Relaxed structures: C2/m CuAl(10-1) on Pnma Sr2Si(010)

2 cells of CuAl(10-1) on 1 of Sr2Si(010), with [010] along [100]; the film is strained by −0.4% and −2.4% in the plane and +1.2% along its normal. The learned potential PET-MAD placed the film on the substrate, for up to three pairs of terminations. DFT then relaxed up to 6 Å on each side of the interface, with the rest of the substrate held and the rest of the film rigid, and the same atoms of each slab alone.

The interface (40 Al, 40 Cu, 18 Si and 36 Sr atoms), relaxed in r2SCAN+rVV10:
134
Lattice="8.0908 0 0 0 9.5599 0 0 0 50.4" pbc="T T F"
Sr 3.051 1.131 7.438
Sr 7.102 3.64 7.443
Si 6.085 0.848 8.041
Si 2.04 3.92 8.046
Sr 3.794 6.456 8.159
Sr 7.84 7.873 8.165
Si 6.105 5.738 10.283
Si 2.057 8.595 10.292
Sr 0.202 1.669 10.354
Sr 4.249 3.104 10.356
Sr 1.167 5.484 10.486
Sr 5.208 8.851 10.484
Sr 2.816 0.744 12.993
Si 6.04 0.981 12.993
Si 1.994 3.799 12.993
Sr 6.861 4.036 12.993
Sr 3.891 6.456 12.993
Sr 7.936 7.883 12.993
Sr 0.155 1.676 15.553
Sr 4.2 3.103 15.553
Sr 1.23 5.524 15.553
Si 6.096 5.761 15.553
Si 2.051 8.579 15.553
Sr 5.275 8.816 15.553
Sr 2.816 0.744 18.114
Si 6.04 0.981 18.114
Si 1.994 3.799 18.114
Sr 6.861 4.036 18.114
Sr 3.891 6.456 18.114
Sr 7.936 7.883 18.114
Sr 0.155 1.676 20.674
Sr 4.2 3.103 20.674
Sr 1.23 5.524 20.674
Si 6.096 5.761 20.674
Si 2.051 8.579 20.674
Sr 5.275 8.816 20.674
Sr 2.816 0.744 23.234
Si 6.04 0.981 23.234
Si 1.994 3.799 23.234
Sr 6.861 4.036 23.234
Sr 3.891 6.456 23.234
Sr 7.936 7.883 23.234
Sr 1.228 5.568 25.726
Si 6.08 5.826 25.694
Si 2.079 8.554 25.794
Sr 5.293 8.826 25.764
Sr 0.268 1.704 25.885
Sr 4.295 3.049 25.853
Si 6.036 1.45 28.248
Si 2.009 3.388 28.202
Sr 7.124 4.537 28.271
Sr 3.662 6.222 28.316
Sr 3.059 0.25 28.504
Sr 7.695 8.251 28.538
Al 0.179 1.929 29.571
Al 4.19 2.919 29.564
Al 1.553 4.697 30.383
Al 5.417 4.861 30.647
Cu 1.511 7.24 30.638
Cu 5.493 7.344 30.612
Al 5.574 0.354 30.681
Al 1.401 0.168 31.119
Al 7.545 6.176 31.501
Cu 3.534 8.609 31.548
Cu 7.56 3.798 31.582
Cu 3.517 1.468 31.655
Al 3.478 6.268 31.744
Cu 7.459 8.521 31.716
Cu 7.497 1.388 31.884
Cu 3.463 3.898 31.915
Al 5.518 2.634 32.545
Al 1.464 2.597 32.559
Cu 1.431 5.166 32.859
Cu 5.509 5.181 32.993
Al 1.403 7.668 33.088
Al 5.527 7.707 33.092
Al 3.466 9.524 33.81
Al 7.529 9.493 33.901
Cu 3.496 2.496 34.061
Cu 7.531 2.564 34.057
Al 3.47 5.105 34.397
Al 7.537 5.121 34.359
Cu 1.464 3.804 35.072
Cu 5.505 3.801 35.102
Al 1.451 1.475 35.187
Al 5.515 1.473 35.165
Cu 1.455 6.248 35.216
Cu 5.509 6.259 35.217
Cu 1.47 8.695 35.303
Cu 5.488 8.705 35.329
Al 3.481 7.411 36.017
Al 7.526 7.411 36.017
Cu 3.48 0.431 36.302
Cu 7.526 0.431 36.302
Al 3.479 2.965 36.513
Al 7.525 2.965 36.513
Al 1.459 4.79 37.293
Al 5.505 4.79 37.293
Cu 1.458 7.327 37.505
Cu 5.503 7.327 37.505
Al 1.457 0.347 37.792
Al 5.502 0.347 37.792
Cu 3.48 8.607 38.426
Cu 7.525 8.607 38.426
Cu 3.479 1.508 38.59
Cu 7.525 1.508 38.59
Al 3.481 6.282 38.656
Al 7.526 6.282 38.656
Cu 3.482 3.933 38.775
Cu 7.527 3.933 38.775
Al 1.459 2.587 39.504
Al 5.504 2.587 39.504
Cu 1.457 5.263 39.641
Cu 5.503 5.263 39.641
Al 1.456 7.833 39.928
Al 5.501 7.833 39.928
Al 3.479 0.101 40.627
Al 7.525 0.101 40.627
Cu 3.48 2.522 41.091
Cu 7.526 2.522 41.091
Al 3.48 5.065 41.272
Al 7.525 5.065 41.272
Cu 1.457 3.846 41.682
Cu 5.502 3.846 41.682
Cu 1.456 6.3 41.911
Cu 5.502 6.3 41.911
Cu 1.458 8.751 42.166
Cu 5.503 8.751 42.166
Al 1.457 1.58 42.302
Al 5.503 1.58 42.302
Al 3.48 7.485 42.54
Al 7.525 7.485 42.54
Cu 3.48 0.394 42.996
Cu 7.525 0.394 42.996

The strained slab of C2/m CuAl(10-1) alone (40 Al and 40 Cu atoms), relaxed in r2SCAN+rVV10:
80
Lattice="8.0908 0 0 0 9.5599 0 0 0 26.88" pbc="T T F"
Al 7.485 2.878 6.874
Al 2.136 2.442 6.953
Al 5.564 4.704 7.362
Al 1.404 4.854 7.417
Cu 1.464 7.263 7.723
Cu 5.527 7.253 7.709
Al 1.454 0.155 7.972
Al 5.54 0.194 8.192
Al 3.508 6.173 8.473
Al 7.521 6.202 8.535
Cu 3.47 3.829 8.735
Cu 3.498 8.517 8.668
Cu 7.557 8.531 8.693
Cu 3.473 1.384 8.794
Cu 7.572 1.409 8.844
Cu 7.571 3.921 9.112
Al 5.511 2.627 9.506
Al 1.483 2.627 9.666
Cu 1.506 5.196 9.927
Cu 5.493 5.153 9.88
Al 5.5 7.628 10.125
Al 1.491 7.663 10.125
Al 3.49 9.49 10.874
Al 7.552 9.473 10.893
Cu 3.516 2.525 11.087
Cu 7.536 2.473 11.145
Al 3.503 5.116 11.349
Al 7.547 5.125 11.392
Cu 1.484 3.793 12.09
Cu 5.526 3.789 12.086
Al 1.494 1.456 12.21
Al 5.514 1.454 12.182
Cu 1.488 6.237 12.242
Cu 5.519 6.229 12.229
Cu 1.482 8.688 12.342
Cu 5.524 8.682 12.343
Al 3.504 7.396 13.031
Al 7.55 7.396 13.031
Cu 3.504 0.415 13.316
Cu 7.549 0.415 13.316
Al 3.503 2.95 13.527
Al 7.548 2.95 13.527
Al 1.483 4.774 14.306
Al 5.528 4.774 14.306
Cu 1.481 7.312 14.518
Cu 5.527 7.312 14.518
Al 1.48 0.332 14.806
Al 5.526 0.332 14.806
Cu 3.503 8.591 15.439
Cu 7.549 8.591 15.439
Cu 3.503 1.493 15.603
Cu 7.548 1.493 15.603
Al 3.505 6.267 15.669
Al 7.55 6.267 15.669
Cu 3.506 3.917 15.789
Cu 7.551 3.917 15.789
Al 1.482 2.572 16.518
Al 5.528 2.572 16.518
Cu 1.481 5.248 16.654
Cu 5.526 5.248 16.654
Al 1.479 7.817 16.942
Al 5.524 7.817 16.942
Al 3.503 0.085 17.64
Al 7.548 0.085 17.64
Cu 3.504 2.507 18.105
Cu 7.549 2.507 18.105
Al 3.503 5.05 18.285
Al 7.549 5.05 18.285
Cu 1.48 3.83 18.696
Cu 5.526 3.83 18.696
Cu 1.48 6.285 18.925
Cu 5.526 6.285 18.925
Cu 1.482 8.736 19.18
Cu 5.527 8.736 19.18
Al 1.481 1.565 19.316
Al 5.526 1.565 19.316
Al 3.503 7.47 19.553
Al 7.549 7.47 19.553
Cu 3.504 0.379 20.01
Cu 7.549 0.379 20.01

The interface (40 Al, 40 Cu, 18 Si and 36 Sr atoms), relaxed in r2SCAN+rVV10:
134
Lattice="8.0908 0 0 0 9.5599 0 0 0 50.4" pbc="T T F"
Sr 3.051 1.131 7.421
Sr 7.102 3.64 7.427
Si 6.085 0.848 8.024
Si 2.04 3.92 8.029
Sr 3.794 6.456 8.143
Sr 7.84 7.873 8.149
Sr 0.202 1.669 10.338
Sr 4.249 3.104 10.34
Si 6.105 5.738 10.267
Si 2.057 8.595 10.276
Sr 1.167 5.484 10.47
Sr 5.208 8.851 10.468
Sr 2.816 0.744 12.977
Si 6.04 0.981 12.977
Si 1.994 3.799 12.977
Sr 6.861 4.036 12.977
Sr 3.891 6.456 12.977
Sr 7.936 7.883 12.977
Sr 0.155 1.676 15.537
Sr 4.2 3.103 15.537
Sr 1.23 5.524 15.537
Si 6.096 5.761 15.537
Si 2.051 8.579 15.537
Sr 5.275 8.816 15.537
Sr 2.816 0.744 18.097
Si 6.04 0.981 18.097
Si 1.994 3.799 18.097
Sr 6.861 4.036 18.097
Sr 3.891 6.456 18.097
Sr 7.936 7.883 18.097
Sr 0.155 1.676 20.657
Sr 4.2 3.103 20.657
Sr 1.23 5.524 20.657
Si 6.096 5.761 20.657
Si 2.051 8.579 20.657
Sr 5.275 8.816 20.657
Sr 2.816 0.744 23.218
Si 6.04 0.981 23.218
Si 1.994 3.799 23.218
Sr 6.861 4.036 23.218
Sr 3.891 6.456 23.218
Sr 7.936 7.883 23.218
Sr 4.268 3.028 25.735
Si 6.057 5.793 25.675
Sr 5.281 8.804 25.734
Sr 0.308 1.72 25.796
Sr 1.169 5.618 25.776
Si 2.084 8.598 25.896
Si 6.024 1.363 27.832
Si 2.032 3.498 28.235
Sr 7.058 4.352 28.234
Sr 3.737 6.18 28.241
Sr 7.765 8.472 28.544
Sr 3.27 0.365 28.694
Al 5.688 2.148 30.143
Al 1.025 2.184 30.06
Cu 1.352 4.866 30.167
Al 3.389 3.581 30.589
Cu 5.486 4.698 30.616
Al 5.518 7.237 30.83
Al 1.542 7.224 30.853
Cu 7.55 6.064 31.328
Cu 3.512 5.919 31.444
Al 7.532 3.737 31.513
Cu 3.525 8.445 31.512
Cu 3.536 1.438 31.636
Cu 7.563 8.441 31.637
Cu 7.542 1.345 31.704
Al 1.515 0.126 32.144
Al 5.521 0.108 32.216
Cu 1.527 2.695 32.526
Cu 5.537 2.695 32.603
Al 1.524 5.149 32.769
Al 5.514 5.197 32.935
Al 7.581 6.934 33.611
Al 3.494 6.986 33.595
Cu 3.505 0.017 33.776
Cu 7.581 0.002 33.834
Al 3.517 2.646 34.023
Al 7.577 2.602 34.08
Cu 1.518 1.299 34.762
Cu 5.526 1.291 34.765
Al 5.542 8.515 34.849
Cu 1.507 3.74 34.901
Cu 5.54 3.726 34.948
Al 1.502 8.512 34.864
Cu 1.498 6.178 35.044
Cu 5.545 6.202 35.102
Al 3.522 4.899 35.74
Al 7.568 4.899 35.74
Cu 3.522 7.478 36.025
Cu 7.567 7.478 36.025
Al 3.521 0.453 36.236
Al 7.567 0.453 36.236
Al 1.501 2.277 37.015
Al 5.546 2.277 37.015
Cu 1.5 4.814 37.227
Cu 5.545 4.814 37.227
Al 1.499 7.394 37.515
Al 5.544 7.394 37.515
Cu 3.521 6.091 38.171
Cu 7.566 6.091 38.171
Cu 3.521 8.546 38.305
Cu 7.566 8.546 38.305
Al 3.523 3.768 38.389
Al 7.569 3.768 38.389
Cu 3.523 1.437 38.451
Cu 7.569 1.437 38.451
Al 1.5 0.109 39.176
Al 5.545 0.109 39.176
Cu 1.5 2.695 39.438
Cu 5.545 2.695 39.438
Al 1.499 5.298 39.655
Al 5.544 5.298 39.655
Al 3.523 7.131 40.389
Al 7.568 7.131 40.389
Cu 3.522 0.037 40.6
Cu 7.567 0.037 40.6
Al 3.523 2.584 41.025
Al 7.568 2.584 41.025
Cu 1.499 1.353 41.677
Cu 5.544 1.353 41.677
Cu 1.5 3.812 41.684
Cu 5.545 3.812 41.684
Cu 1.501 6.245 41.892
Cu 5.546 6.245 41.892
Al 1.5 8.598 42.005
Al 5.546 8.598 42.005
Al 3.524 5.008 42.343
Al 7.569 5.008 42.343
Cu 3.523 7.526 42.793
Cu 7.568 7.526 42.793
Al 3.52 0.523 43.017
Al 7.566 0.523 43.017

The strained slab of C2/m CuAl(10-1) alone (40 Al and 40 Cu atoms), relaxed in r2SCAN+rVV10:
80
Lattice="8.0908 0 0 0 9.5599 0 0 0 25.92" pbc="T T F"
Al 1.496 2.165 6.515
Al 5.543 2.165 6.515
Cu 1.497 4.712 6.739
Cu 5.543 4.712 6.74
Al 1.497 7.219 7.193
Al 5.542 7.219 7.193
Al 3.52 3.637 7.552
Al 7.565 3.637 7.556
Cu 3.52 5.997 7.665
Cu 7.565 5.997 7.664
Cu 3.52 1.33 7.921
Cu 7.565 1.33 7.919
Cu 3.52 8.43 7.865
Cu 7.565 8.43 7.865
Al 1.497 0.105 8.563
Al 5.542 0.105 8.563
Cu 1.497 2.645 8.969
Cu 5.543 2.645 8.969
Al 1.498 5.101 9.16
Al 5.542 5.101 9.16
Al 3.52 6.923 9.913
Al 7.565 6.923 9.913
Cu 3.52 9.54 10.137
Cu 7.565 9.541 10.137
Al 3.52 2.58 10.38
Al 7.565 2.58 10.381
Cu 1.497 1.259 11.129
Cu 5.542 1.259 11.129
Al 1.497 8.484 11.204
Al 5.542 8.484 11.204
Cu 1.497 3.701 11.273
Cu 5.543 3.701 11.273
Cu 1.497 6.155 11.376
Cu 5.543 6.155 11.376
Al 3.52 4.871 12.073
Al 7.566 4.871 12.073
Cu 3.52 7.45 12.358
Cu 7.565 7.45 12.358
Al 3.519 0.425 12.569
Al 7.564 0.425 12.569
Al 1.499 2.249 13.348
Al 5.544 2.249 13.348
Cu 1.497 4.787 13.56
Cu 5.543 4.787 13.56
Al 1.496 7.366 13.848
Al 5.542 7.366 13.848
Cu 3.519 6.063 14.504
Cu 7.564 6.063 14.504
Cu 3.518 8.518 14.638
Cu 7.564 8.518 14.638
Al 3.521 3.74 14.722
Al 7.566 3.74 14.722
Cu 3.521 1.409 14.784
Cu 7.566 1.409 14.784
Al 1.498 0.081 15.509
Al 5.543 0.081 15.509
Cu 1.497 2.667 15.771
Cu 5.543 2.667 15.771
Al 1.496 5.27 15.988
Al 5.542 5.27 15.988
Al 3.52 7.103 16.722
Al 7.566 7.103 16.722
Cu 3.52 0.009 16.933
Cu 7.565 0.009 16.933
Al 3.521 2.556 17.358
Al 7.566 2.556 17.358
Cu 1.496 1.325 18.01
Cu 5.542 1.325 18.01
Cu 1.497 3.784 18.017
Cu 5.543 3.784 18.017
Cu 1.498 6.217 18.225
Cu 5.544 6.217 18.225
Al 1.498 8.569 18.338
Al 5.543 8.569 18.338
Al 3.521 4.98 18.676
Al 7.567 4.98 18.676
Cu 3.521 7.498 19.126
Cu 7.566 7.498 19.126
Al 3.518 0.495 19.35
Al 7.563 0.495 19.35

The interface (40 Al, 40 Cu, 18 Si and 36 Sr atoms), relaxed in r2SCAN+rVV10:
134
Lattice="8.0908 0 0 0 9.5599 0 0 0 50.4" pbc="T T F"
Sr 3.051 1.131 7.293
Sr 7.102 3.64 7.298
Si 6.085 0.848 7.896
Si 2.04 3.92 7.901
Sr 3.794 6.456 8.014
Sr 7.84 7.873 8.02
Si 6.105 5.738 10.138
Si 2.057 8.595 10.147
Sr 0.202 1.669 10.209
Sr 4.249 3.104 10.211
Sr 1.167 5.484 10.341
Sr 5.208 8.851 10.339
Sr 2.816 0.744 12.848
Si 6.04 0.981 12.848
Si 1.994 3.799 12.848
Sr 6.861 4.036 12.848
Sr 3.891 6.456 12.848
Sr 7.936 7.883 12.848
Sr 0.155 1.676 15.408
Sr 4.2 3.103 15.408
Sr 1.23 5.524 15.408
Si 6.096 5.761 15.408
Si 2.051 8.579 15.408
Sr 5.275 8.816 15.408
Sr 2.816 0.744 17.969
Si 6.04 0.981 17.969
Si 1.994 3.799 17.969
Sr 6.861 4.036 17.969
Sr 3.891 6.456 17.969
Sr 7.936 7.883 17.969
Sr 0.155 1.676 20.529
Sr 4.2 3.103 20.529
Sr 1.23 5.524 20.529
Si 6.096 5.761 20.529
Si 2.051 8.579 20.529
Sr 5.275 8.816 20.529
Sr 2.816 0.744 23.089
Si 6.04 0.981 23.089
Si 1.994 3.799 23.089
Sr 6.861 4.036 23.089
Sr 3.891 6.456 23.089
Sr 7.936 7.883 23.089
Sr 0.001 1.541 25.387
Sr 4.088 3.264 25.512
Si 2.048 8.628 25.545
Si 6.105 5.741 25.595
Sr 1.259 5.628 25.713
Sr 5.244 8.733 25.793
Sr 2.342 1.128 27.872
Sr 6.733 3.817 27.969
Si 6.286 0.644 28.427
Si 1.984 4.299 28.45
Sr 4.102 6.811 28.824
Sr 0.147 7.344 28.786
Cu 0.117 0.934 29.86
Cu 4.354 0.893 29.888
Al 4.158 3.458 30.036
Al 0.297 3.385 30.479
Al 2.221 9.267 30.696
Cu 6.255 2.156 30.791
Al 6.27 9.267 30.843
Cu 2.288 2.078 30.89
Cu 6.233 4.606 30.878
Cu 2.247 4.651 30.934
Cu 2.212 7.024 31.337
Cu 6.239 6.974 31.272
Al 0.174 5.752 31.83
Al 4.24 5.701 31.882
Cu 0.171 8.31 32.009
Cu 4.25 8.311 32.004
Al 0.251 1.201 32.303
Al 4.229 1.237 32.302
Al 2.217 3.104 33.049
Al 6.256 3.073 33.047
Cu 6.253 5.576 33.336
Cu 2.204 5.606 33.353
Al 2.212 8.319 33.513
Al 6.252 8.237 33.569
Cu 0.194 6.937 34.263
Cu 4.221 6.942 34.269
Al 0.178 4.586 34.408
Al 4.232 4.588 34.417
Cu 0.182 9.368 34.421
Cu 4.235 9.372 34.421
Cu 0.186 2.26 34.482
Cu 4.229 2.26 34.495
Al 2.207 0.978 35.239
Al 6.253 0.987 35.224
Cu 2.206 3.552 35.518
Cu 6.252 3.552 35.518
Al 2.205 6.087 35.729
Al 6.251 6.087 35.729
Al 0.185 7.911 36.508
Al 4.231 7.911 36.508
Cu 0.184 0.888 36.72
Cu 4.229 0.888 36.72
Al 0.183 3.469 37.008
Al 4.228 3.469 37.008
Cu 2.206 2.153 37.737
Cu 6.251 2.153 37.737
Cu 2.205 4.61 37.821
Cu 6.25 4.61 37.821
Al 2.207 9.395 37.84
Al 6.253 9.395 37.84
Cu 2.207 7.06 37.968
Cu 6.252 7.06 37.968
Al 0.184 5.72 38.681
Al 4.229 5.72 38.681
Cu 0.184 8.371 38.892
Cu 4.229 8.371 38.892
Al 0.183 1.364 39.172
Al 4.228 1.364 39.172
Al 2.208 3.18 39.933
Al 6.253 3.18 39.933
Cu 2.205 5.654 40.163
Cu 6.251 5.654 40.163
Al 2.206 8.253 40.466
Al 6.251 8.253 40.466
Cu 0.181 6.944 40.955
Cu 4.227 6.944 40.955
Cu 0.184 9.445 41.232
Cu 4.229 9.445 41.232
Cu 0.185 2.323 41.403
Cu 4.231 2.323 41.403
Al 0.184 4.682 41.578
Al 4.229 4.682 41.578
Al 2.207 1.057 41.977
Al 6.252 1.057 41.977
Cu 2.207 3.61 42.328
Cu 6.252 3.61 42.328
Al 2.211 6.192 42.666
Al 6.256 6.192 42.666
Al 0.195 7.982 43.168
Al 4.241 7.982 43.168

The strained slab of C2/m CuAl(10-1) alone (40 Al and 40 Cu atoms), relaxed in r2SCAN+rVV10:
80
Lattice="8.0908 0 0 0 9.5599 0 0 0 26.88" pbc="T T F"
Cu 0.184 0.899 6.915
Cu 4.23 0.899 6.915
Al 0.184 3.388 7.283
Al 4.23 3.388 7.283
Al 2.207 9.321 7.638
Al 6.252 9.322 7.638
Cu 2.207 2.128 7.689
Cu 6.253 2.128 7.689
Cu 2.207 4.564 7.923
Cu 6.252 4.564 7.923
Cu 2.207 7.018 8.159
Cu 6.252 7.018 8.159
Al 0.184 5.795 8.591
Al 4.23 5.795 8.592
Cu 0.184 8.34 8.776
Cu 4.23 8.34 8.776
Al 0.183 1.215 9.257
Al 4.228 1.215 9.257
Al 2.206 3.046 9.941
Al 6.251 3.046 9.941
Cu 2.206 5.604 10.193
Cu 6.252 5.604 10.193
Al 2.207 8.289 10.36
Al 6.252 8.289 10.36
Cu 0.184 6.949 11.079
Cu 4.229 6.949 11.079
Al 0.184 4.594 11.192
Al 4.229 4.595 11.192
Cu 0.184 9.363 11.286
Cu 4.229 9.364 11.286
Cu 0.184 2.274 11.429
Cu 4.229 2.274 11.429
Al 2.207 0.97 12.054
Al 6.252 0.97 12.054
Cu 2.207 3.569 12.361
Cu 6.252 3.569 12.361
Al 2.206 6.104 12.572
Al 6.251 6.104 12.572
Al 0.185 7.928 13.351
Al 4.231 7.928 13.351
Cu 0.184 0.905 13.563
Cu 4.229 0.905 13.563
Al 0.183 3.486 13.851
Al 4.229 3.486 13.851
Cu 2.206 2.17 14.58
Cu 6.251 2.17 14.58
Cu 2.205 4.627 14.664
Cu 6.251 4.627 14.664
Al 2.208 9.412 14.684
Al 6.253 9.412 14.684
Cu 2.207 7.077 14.811
Cu 6.253 7.077 14.811
Al 0.184 5.737 15.524
Al 4.229 5.737 15.524
Cu 0.184 8.388 15.735
Cu 4.23 8.388 15.735
Al 0.183 1.381 16.015
Al 4.229 1.381 16.015
Al 2.208 3.197 16.776
Al 6.253 3.197 16.776
Cu 2.205 5.671 17.007
Cu 6.251 5.671 17.007
Al 2.206 8.27 17.309
Al 6.252 8.27 17.309
Cu 0.182 6.962 17.798
Cu 4.227 6.962 17.798
Cu 0.184 9.462 18.075
Cu 4.229 9.462 18.075
Cu 0.186 2.34 18.246
Cu 4.231 2.34 18.246
Al 0.184 4.699 18.421
Al 4.229 4.699 18.421
Al 2.207 1.074 18.82
Al 6.253 1.074 18.82
Cu 2.207 3.627 19.171
Cu 6.252 3.627 19.171
Al 2.211 6.209 19.509
Al 6.256 6.209 19.509
Al 0.196 7.999 20.011
Al 4.241 7.999 20.011
